Relaxed crystal structures

Pd2Pt8Zn (C2/m), relaxed in r2SCAN:
{"group": "C2/m", "cell": {"a": 14.165, "b": 3.898, "c": 6.207, "beta": 105.3}, "sites": [["Pd", "4i", 0.2762, 0, 0.3669], ["Pt", "4i", 0.0901, 0, 0.4409], ["Pt", "4i", 0.1802, 0, 0.9122], ["Pt", "4i", 0.3668, 0, 0.8249], ["Pt", "4i", 0.4549, 0, 0.2731], ["Zn", "2a", 0, 0, 0]]}

Pd32Be (Pm-3m), no spin, relaxed in r2SCAN:
{"group": "Pm-3m", "cell": {"a": 7.872}, "sites": [["Be", "1a", 0, 0, 0], ["Pd", "6e", 0.2695, 0, 0], ["Pd", "8g", 0.2504, 0.2504, 0.2504], ["Pd", "12h", 0.2555, 0.5, 0], ["Pd", "6f", 0.2522, 0.5, 0.5]]}

Pd3P (Pnma), no spin, relaxed in r2SCAN:
{"group": "Pnma", "cell": {"a": 6.034, "b": 7.455, "c": 5.211}, "sites": [["Pd", "8d", 0.173, 0.0632, 0.3363], ["Pd", "4c", 0.0276, 0.25, 0.87], ["P", "4c", 0.8812, 0.25, 0.459]]}

Pd3Si (Pnma), no spin, relaxed in r2SCAN:
{"group": "Pnma", "cell": {"a": 5.829, "b": 7.548, "c": 5.276}, "sites": [["Pd", "8d", 0.1777, 0.0525, 0.3242], ["Pd", "4c", 0.0055, 0.25, 0.9027], ["Si", "4c", 0.893, 0.25, 0.4692]]}
